Relaxed surfaces of Sr2CuCoN2 (P42/mnm)

Miller indices refer to the conventional cell with roughly a = 5.2 Å, c = 7.6 Å. A slab's termination, or an adsorbate's site, needn't be the most stable one. Unless it was free, the lattice is the bulk crystal's, which may come from another functional.

A (112) slab (16 Co, 16 Cu, 32 N and 32 Sr atoms), relaxed in r2SCAN:
96
Lattice="12.8877 0 0 4.4754 12.0727 0 0 0 25.911" pbc="T T F"
N 9.397 2.037 8.239
N 5.191 8.074 8.239
Sr 7.19 2.721 8.753
Sr 5.064 5.766 8.752
Sr 15.872 8.758 8.753
Sr 13.746 11.802 8.752
Cu 3.918 2.717 8.915
Co 14.698 5.733 8.936
Cu 12.599 8.753 8.915
Co 10.492 11.769 8.936
N 4.98 1.174 8.955
Sr 13.624 2.739 8.987
N 2.841 4.251 8.954
Sr 11.509 5.772 8.987
N 13.662 7.21 8.955
Sr 9.418 8.775 8.987
N 11.523 10.287 8.954
Sr 7.303 11.808 8.987
Co 10.511 2.831 9.236
Co 6.305 8.868 9.236
Cu 8.225 5.701 9.511
Cu 16.907 11.737 9.511
N 0.918 0.638 10.422
N 11.663 3.625 10.406
N 9.6 6.674 10.422
N 7.457 9.661 10.406
Co 6.386 4.427 11.334
Co 15.067 10.463 11.334
Cu 8.41 1.354 11.434
Cu 4.204 7.39 11.434
N 7.313 2.884 11.463
N 5.257 5.827 11.466
N 15.994 8.92 11.463
N 13.939 11.864 11.466
Sr 5.133 1.326 11.567
Sr 3.033 4.342 11.568
Sr 13.815 7.362 11.567
Sr 11.715 10.378 11.568
Co 1.948 1.348 11.69
Cu 12.756 4.383 11.671
Co 10.63 7.384 11.69
Cu 8.55 10.42 11.671
Sr 11.622 1.367 11.79
Sr 9.531 4.367 11.793
Sr 7.416 7.404 11.79
Sr 5.325 10.403 11.793
N 2.991 2.073 12.938
N 11.672 8.109 12.938
N 13.818 5.12 12.978
N 9.612 11.156 12.978
Sr 7.288 2.829 14.129
Sr 5.197 5.827 14.13
Sr 15.969 8.865 14.129
Sr 13.879 11.864 14.13
Cu 4.058 2.811 14.245
Co 14.862 5.843 14.228
Cu 12.74 8.848 14.245
Co 10.656 11.879 14.228
Sr 13.784 2.855 14.356
Sr 11.682 5.873 14.355
Sr 9.578 8.892 14.356
Sr 7.476 11.909 14.355
N 11.563 1.363 14.458
N 9.513 4.309 14.458
Cu 8.413 5.838 14.485
N 7.357 7.4 14.458
N 5.307 10.345 14.458
Cu 17.094 11.874 14.485
Co 10.436 2.765 14.593
Co 6.23 8.801 14.593
N 7.219 0.526 15.486
N 5.152 3.567 15.508
N 3.013 6.562 15.486
N 13.834 9.603 15.508
Cu 8.611 1.49 16.399
Cu 4.404 7.527 16.399
Co 6.292 4.37 16.683
Co 14.973 10.406 16.683
Sr 5.311 1.424 16.935
Sr 3.194 4.46 16.931
Sr 13.993 7.461 16.935
Sr 11.876 10.497 16.931
Co 2.128 1.459 16.988
N 1.098 2.941 16.969
Cu 12.907 4.475 17.007
N 11.843 6.016 16.972
Co 10.809 7.496 16.988
N 9.78 8.977 16.969
Cu 8.7 10.511 17.007
N 7.637 12.052 16.972
Sr 11.766 1.419 17.171
Sr 9.639 4.471 17.172
Sr 7.56 7.456 17.171
Sr 5.432 10.507 17.172
N 7.425 5.147 17.669
N 16.106 11.183 17.669

A (112) slab (16 Co, 16 Cu, 32 N and 32 Sr atoms), relaxed in r2SCAN with the first 48 atoms held:
96
Lattice="12.8877 0 0 4.4754 12.0727 0 0 0 24.6759" pbc="T T F"
Co 2.107 1.457 10.347
Sr 5.325 1.461 10.347
Cu 8.545 1.458 10.343
Sr 11.77 1.461 10.346
N 13.966 2.933 10.347
Sr 3.221 4.48 10.345
Co 6.44 4.478 10.342
Sr 9.665 4.479 10.346
Cu 12.89 4.475 10.345
N 11.817 6.016 10.346
Cu 4.339 7.495 10.343
Sr 7.564 7.497 10.346
Co 10.788 7.493 10.347
Sr 14.007 7.497 10.347
N 9.76 8.969 10.347
Sr 5.458 10.516 10.346
Cu 8.683 10.512 10.345
Sr 11.903 10.516 10.345
Co 15.122 10.514 10.342
N 7.611 12.053 10.346
N 7.468 5.191 11.634
N 16.15 11.227 11.634
N 9.618 2.204 11.692
N 5.412 8.241 11.692
N 5.285 1.373 12.989
Cu 4.208 2.916 12.987
Sr 7.428 2.92 12.987
Co 10.646 2.918 12.984
Sr 13.871 2.92 12.988
N 3.135 4.457 12.988
Sr 5.325 5.938 12.989
Cu 8.545 5.936 12.985
Sr 11.77 5.938 12.988
Co 14.994 5.934 12.989
N 13.966 7.41 12.989
Co 6.44 8.955 12.984
Sr 9.665 8.956 12.988
Cu 12.89 8.952 12.987
Sr 16.109 8.957 12.987
N 11.817 10.493 12.988
Sr 7.564 11.974 12.988
Co 10.788 11.97 12.989
Sr 14.007 11.974 12.989
Cu 17.227 11.972 12.985
N 0.936 0.645 14.334
N 11.675 3.632 14.276
N 9.618 6.681 14.334
N 7.468 9.668 14.276
Sr 7.434 2.945 7.649
Sr 16.116 8.981 7.649
N 11.669 1.429 7.708
Co 10.656 2.927 7.685
Sr 13.835 2.868 7.703
N 9.599 4.394 7.717
Cu 8.537 5.933 7.673
Sr 11.719 5.915 7.703
Sr 5.347 5.953 7.651
N 7.463 7.466 7.708
Sr 9.628 8.904 7.703
Co 6.45 8.963 7.685
N 5.392 10.43 7.717
Sr 7.513 11.952 7.704
Sr 14.029 11.989 7.651
Cu 17.219 11.969 7.673
Co 15.086 5.995 7.84
Co 10.88 12.032 7.84
Cu 4.212 2.923 7.851
Cu 12.893 8.96 7.851
N 7.522 0.747 8.969
N 5.467 3.81 9.028
N 3.316 6.783 8.969
N 14.148 9.846 9.028
Co 2.018 1.416 15.457
Cu 12.826 4.417 15.471
Co 10.699 7.452 15.456
Cu 8.62 10.454 15.471
Cu 8.672 1.531 15.64
N 7.604 3.073 15.622
N 5.54 6.025 15.614
Cu 4.466 7.568 15.64
N 3.398 9.109 15.622
N 14.222 12.061 15.614
Sr 11.828 1.496 15.748
Co 6.574 4.55 15.654
Sr 7.622 7.533 15.748
Co 15.255 10.587 15.654
Sr 5.376 1.471 15.824
Sr 3.268 4.492 15.807
Sr 9.743 4.523 15.763
Sr 14.058 7.507 15.824
Sr 11.95 10.529 15.807
Sr 5.537 10.56 15.763
N 3.119 2.137 16.421
N 11.801 8.173 16.421
N 13.947 5.215 16.509
N 9.741 11.251 16.51

A (001) slab (8 Co, 8 Cu, 16 N and 16 Sr atoms), relaxed in r2SCAN:
48
Lattice="5.1986 0 0 0 10.4123 0 0 0 30.5903" pbc="T T F"
Sr 5.198 2.603 7.938
Sr 5.198 7.809 7.938
N 1.251 1.395 9.647
Co 2.598 2.602 9.56
Cu 0 5.204 9.593
N 1.251 6.601 9.647
Co 2.598 7.808 9.56
Cu 0 10.411 9.593
N 3.946 3.808 9.65
N 3.946 9.014 9.65
Sr 2.601 0.001 11.379
Sr 2.601 5.207 11.379
Sr 0.002 2.605 11.568
Sr 0.002 7.811 11.568
Co 0 0.005 13.403
N 3.913 1.265 13.393
Cu 2.598 2.606 13.4
N 1.283 3.95 13.396
Co 0 5.211 13.403
N 3.913 6.471 13.393
Cu 2.598 7.812 13.4
N 1.283 9.156 13.396
Sr 2.602 0 15.276
Sr 0.003 2.604 15.315
Sr 2.602 5.206 15.276
Sr 0.003 7.81 15.315
N 1.314 1.338 17.197
Co 2.599 2.598 17.187
N 3.882 3.859 17.195
Cu 5.198 5.204 17.19
N 1.314 6.544 17.197
Co 2.599 7.805 17.187
N 3.882 9.065 17.195
Cu 5.198 10.41 17.19
Sr 2.601 5.205 19.023
Sr 2.601 10.411 19.023
Sr 0.002 2.602 19.211
Sr 0.002 7.808 19.211
N 3.851 1.208 20.944
N 1.347 4.001 20.94
N 3.851 6.414 20.944
N 1.347 9.208 20.94
Co 5.197 0.001 21.03
Cu 2.6 2.605 20.997
Co 5.197 5.207 21.03
Cu 2.6 7.811 20.997
Sr 2.598 0 22.653
Sr 2.598 5.206 22.653

A (111) slab (16 Co, 16 Cu, 32 N and 32 Sr atoms, net moment 0.1 μB), relaxed in r2SCAN with the first 36 atoms held:
96
Lattice="9.2034 0 0 -3.3305 13.4917 0 0 0 28.6439" pbc="T T F"
N 2.416 2.966 12.63
N 5.352 9.712 12.63
Cu 6.268 1.292 12.67
N 7.018 3.018 12.672
Co 7.736 4.667 12.672
N -0.749 6.317 12.671
N 3.853 6.354 12.702
Cu 0.001 8.038 12.67
N 0.751 9.763 12.672
Co 1.469 11.413 12.672
N -2.414 13.1 12.702
N 2.187 13.063 12.671
Sr 3.231 0.607 13.5
Sr 4.698 3.979 13.498
Sr 6.168 7.353 13.5
Sr -1.569 10.725 13.498
Cu 1.666 3.298 14.323
Co 3.134 6.669 14.321
Cu 4.602 10.044 14.323
Co -3.133 13.415 14.321
Sr 7.833 2.615 15.154
Sr 0.097 5.989 15.154
Sr 1.566 9.36 15.154
Sr 3.033 12.735 15.154
N 8.683 0.238 15.94
N 2.416 6.984 15.94
N 4.081 0.29 15.983
Co 4.799 1.939 15.982
N 0.916 3.626 16.012
N 5.518 3.589 15.982
Cu 6.268 5.31 15.981
N 7.018 7.035 15.983
Co -1.468 8.685 15.982
N -0.749 10.335 15.982
N 3.853 10.372 16.012
Cu 0.001 12.056 15.981
Cu -1.472 9.398 7.797
Co -0.512 11.646 7.796
Sr 1.781 1.238 8.475
Sr 3.332 4.594 8.527
Sr 4.793 7.943 8.498
Sr 5.977 11.424 8.605
Cu 0.241 3.928 9.225
N 1.023 5.635 9.247
Co 1.688 7.305 9.179
Co 7.893 0.599 9.269
N -0.522 2.22 9.265
N 2.453 8.927 9.289
Cu 3.079 10.698 9.269
N 3.792 12.456 9.327
N 5.365 5.69 9.405
N -0.897 12.435 9.355
N 3.854 2.331 9.451
N 6.879 8.999 9.481
Sr 6.268 3.306 10.025
Sr -1.468 6.598 10.015
Sr 1.475 13.443 10.022
Sr 0.081 10.004 10.177
Co 3.149 2.623 11.036
Cu 4.631 6.016 11.045
Co 6.124 9.384 11.044
Cu -1.646 12.775 11.032
Sr 0.114 1.968 11.812
Sr 1.598 5.321 11.821
Sr 3.095 8.702 11.832
Sr 4.507 12.083 11.841
Sr 1.734 1.268 16.843
Sr 3.225 4.619 16.806
Sr 4.662 8.023 16.811
Sr 6.131 11.38 16.835
Cu 7.916 0.569 17.601
Co 0.174 3.964 17.606
Cu 1.648 7.337 17.609
Co 3.085 10.682 17.6
Sr -1.55 6.716 18.471
Sr 6.27 3.242 18.604
Sr 1.487 13.426 18.618
Sr -0.033 10.09 18.656
N 7.183 0.876 19.243
N -0.592 4.257 19.184
N 2.37 10.994 19.178
N 3.99 4.35 19.331
N 0.889 7.659 19.282
N 5.264 7.72 19.344
N 2.359 0.96 19.399
Cu 3.187 2.634 19.389
Co 4.674 6.02 19.398
Cu 6.041 9.431 19.412
N -2.44 11.171 19.391
Co -1.683 12.801 19.454
Sr 1.745 5.256 20.043
Sr 4.423 12.133 20.104
Sr 0.02 1.99 20.151
Sr 3.008 8.748 20.163
Cu -0.948 5.159 20.841
Co 0.066 7.397 20.848

A (101) slab (12 Co, 12 Cu, 24 N and 24 Sr atoms), relaxed in r2SCAN:
72
Lattice="9.2034 0 0 0 10.4123 0 0 0 28.2694" pbc="T T F"
Cu 1.427 2.353 8.287
Cu 1.427 7.559 8.287
Sr 7.844 2.86 8.591
Sr 3.507 5.035 8.624
Sr 7.844 8.067 8.591
Sr 3.507 10.241 8.624
N 1.035 4.085 8.869
N 1.035 9.291 8.869
N 5.598 3.672 9.067
N 5.598 8.879 9.067
Co 0.37 0.354 9.533
Co 0.37 5.56 9.533
Co 4.739 2.408 9.866
Co 4.739 7.614 9.867
N 8.714 1.418 10.714
N 8.714 6.624 10.714
Sr 6.414 0.027 10.835
Sr 6.414 5.233 10.835
N 4.034 1.144 10.933
N 4.034 6.35 10.933
Sr 1.856 2.647 11.016
Sr 1.856 7.853 11.016
Cu 7.974 2.653 11.889
Cu 7.974 7.859 11.888
Cu 3.32 5.13 12.065
Cu 3.32 10.336 12.065
Sr 0.307 0.07 13.031
Sr 4.923 2.6 13.02
N 7.245 3.935 13.012
Sr 0.307 5.276 13.031
Sr 4.923 7.806 13.02
N 7.245 9.141 13.011
N 2.566 3.855 13.188
N 2.566 9.061 13.188
Co 6.511 5.199 14.049
Co 6.511 10.405 14.049
Co 1.816 2.604 14.211
Co 1.816 7.81 14.211
N 5.762 1.246 15.071
N 5.762 6.452 15.071
Sr 3.401 0.002 15.242
N 1.077 1.34 15.245
Sr 8.015 2.673 15.229
Sr 3.401 5.208 15.242
N 1.077 6.546 15.245
Sr 8.015 7.879 15.229
Cu 5.014 2.528 16.193
Cu 5.014 7.734 16.193
Cu 0.349 0.056 16.373
Cu 0.349 5.262 16.373
Sr 6.465 0.049 17.247
Sr 6.465 5.255 17.247
N 4.308 3.749 17.327
N 4.308 8.955 17.326
Sr 1.918 2.639 17.415
Sr 1.918 7.846 17.415
N 8.816 4.024 17.549
N 8.816 9.23 17.549
Co 3.575 5.02 18.372
Co 3.575 10.226 18.372
Co 7.967 2.958 18.73
Co 7.967 8.164 18.73
N 2.745 1.085 19.189
N 2.745 6.291 19.188
N 7.28 1.495 19.408
N 7.28 6.701 19.408
Sr 4.815 2.449 19.617
Sr 4.815 7.655 19.617
Sr 0.514 0.265 19.659
Sr 0.514 5.471 19.659
Cu 6.957 4.961 19.984
Cu 6.957 10.168 19.984
